Relaxed structures: InAs/In0.25Al0.75As0.375Sb0.625 on InAs(001)

Each layer is strained to the substrate's lattice, and an alloy is one quasirandom cell.

A superlattice of the two layers (Al19As35In29Sb13), relaxed in r2SCAN:
96
Lattice="8.6069 0 0 0 8.6069 0 0 0 36.3952" pbc="T T T"
In 8.584 4.335 0.586
In 4.31 4.412 0.634
In 4.307 8.523 0.728
In 8.586 8.583 0.676
As 2.132 4.324 2.144
As 6.46 4.343 2.179
As 2.13 8.594 2.212
As 6.462 8.577 2.243
In 2.149 2.17 3.706
In 6.45 2.17 3.712
In 2.128 6.443 3.742
In 6.47 6.444 3.78
As 4.298 2.162 5.254
As 8.605 2.163 5.255
As 0.006 6.449 5.31
As 4.29 6.449 5.273
In 0.001 0.016 6.813
In 4.298 0.006 6.8
In 0.001 4.292 6.825
In 4.298 4.301 6.811
As 6.45 0.004 8.348
As 6.449 4.301 8.35
As 2.154 0.005 8.352
As 2.154 4.3 8.354
In 2.154 2.155 9.892
In 6.452 2.155 9.892
In 2.154 6.452 9.89
In 6.453 6.453 9.889
As 0.002 2.16 11.425
As 4.302 2.161 11.43
As 0 6.444 11.428
As 4.303 6.445 11.436
In 0.005 0.001 12.946
In 4.301 0.005 12.952
In 0.004 4.299 12.985
In 4.302 4.297 12.991
As 2.151 0.004 14.484
As 6.459 0.014 14.47
As 2.151 4.294 14.542
As 6.459 4.285 14.531
In 2.159 6.48 16.04
In 6.453 6.482 16.002
In 2.145 2.119 16.066
In 6.467 2.118 16.067
As 0.004 2.107 17.645
As 4.305 2.1 17.615
As 4.327 6.487 17.577
As 8.589 6.492 17.568
Al 4.327 4.306 18.81
Al 8.591 4.333 18.827
Al 4.32 8.58 18.981
Al 8.599 8.562 18.993
Sb 2.165 4.403 20.313
As 2.166 8.493 20.3
Sb 6.449 4.305 20.387
As 6.45 8.589 20.369
Al 6.504 2.032 21.809
In 2.123 2.053 21.813
Al 6.439 6.561 21.841
Al 2.18 6.562 21.865
As 8.596 6.497 23.108
As 8.509 2.117 23.221
As 4.329 6.5 23.277
Sb 4.399 2.131 23.456
In 8.563 4.34 24.674
In 8.565 8.576 24.736
Al 4.337 4.483 24.797
Al 4.334 8.446 24.837
Sb 2.192 4.438 26.365
Sb 2.197 8.476 26.377
Sb 6.405 4.354 26.478
Sb 6.4 8.556 26.484
In 2.188 2.145 27.959
Al 6.43 2.137 27.983
Al 2.052 6.469 28.086
Al 6.558 6.469 28.092
As 8.599 6.497 29.519
Sb 8.536 2.12 29.6
Sb 4.315 6.481 29.559
Sb 4.387 2.104 29.675
Al 8.579 4.449 30.93
Al 4.341 4.33 31.093
Al 8.592 8.466 31.097
Al 4.332 8.55 31.244
Sb 2.106 4.426 32.495
As 2.114 8.462 32.474
Sb 6.516 4.346 32.604
As 6.51 8.542 32.573
In 2.018 2.047 33.958
Al 6.591 2.024 33.968
Al 2.139 6.564 34.081
Al 6.472 6.565 34.108
Sb 4.388 2.119 35.439
As 0.007 6.507 35.429
As 4.298 6.516 35.406
As 8.503 2.108 35.513
